Ti3WIr2 (Cmmm)

The starting structure is a guess, made by putting other elements into another crystal's structure, and relaxing or resizing it with learned potentials.

r2SCAN: meta-GGA DFT (our DFT code), gave the structure
HSE06: hybrid DFT (our DFT code), relaxed for itself
PBEsol: plane-wave DFT (our DFT code), relaxed for itself
RPA@r2SCAN: random-phase approximation (VASP), at the r2SCAN geometry

Computing times, on virtual CPUs of a shared AMD EPYC server
Method | k-points | One run
r2SCAN (our DFT code) | 9×9×13 | 73 s on 1 CPU
r2SCAN (VASP) | 9×9×13 | not given
PBEsol (our DFT code) | 9×9×13 | 45 s on 1 CPU
TASK (VASP) | 9×9×13 | not given
r2SCAN+rVV10 (our DFT code) | 9×9×13 | 47 s on 1 CPU
HSE06 (our DFT code) | 7×7×11 | 50 s on 6 CPUs
RPA@r2SCAN (VASP) | n/a | not given
One run is the wall time to compute the 6-atom cell from scratch, at fixed geometry with those k-points, plus any analysis of its bands, orbitals and charges, which differs between methods. The RPA's time for a cell covers about twenty starts of its program, on the primitive cell and several k-meshes, which count as one run.

The RPA's numerical error is about 5 meV per atom in a crystal with a clear gap and 15 in one without, or at times three times that, so it doesn't resolve smaller differences. HSE06 tends to make a metal's bands too wide and its moments too large, so a GGA is often nearer to measurement. The density of states is a broadened average over interpolated bands, and can be 20% or more from the value at the Fermi level itself.

data_Ti3WIr2
_symmetry_space_group_name_H-M 'Cmmm'
_symmetry_Int_Tables_number 65
_cell_length_a 4.408
_cell_length_b 13.188
_cell_length_c 3.103
_cell_angle_alpha 90
_cell_angle_beta 90
_cell_angle_gamma 90
loop_
_atom_site_label
_atom_site_fract_x
_atom_site_fract_y
_atom_site_fract_z
Ti1 0 0 0
Ti2 0 0.3359 0
W1 0 0.5 0.5
Ir1 0 0.1683 0.5

Formation energy (eV/atom): r2SCAN gives −0.743, HSE06 gives −0.814, PBEsol gives −0.678, RPA@r2SCAN gives −0.685
Volume per atom (Å³): r2SCAN gives 15.03, HSE06 gives 14.91, PBEsol gives 14.75
Bulk modulus (GPa): PBEsol gives 238
Density of states at E_F (states/eV per atom): r2SCAN gives 0.36, HSE06 gives 0.15, PBEsol gives 0.43
Shear modulus (GPa): PBEsol gives 104
Debye temperature from elasticity (K): PBEsol gives 379
Highest phonon at Γ (cm⁻¹): r2SCAN gives 300, HSE06 gives 312, PBEsol gives 300

It has no band gap in r2SCAN, and the states at the Fermi level are mainly Ti d and Ir d. It has none in HSE06 either.

At 0 K, r2SCAN finds no imaginary vibration at the zone centre.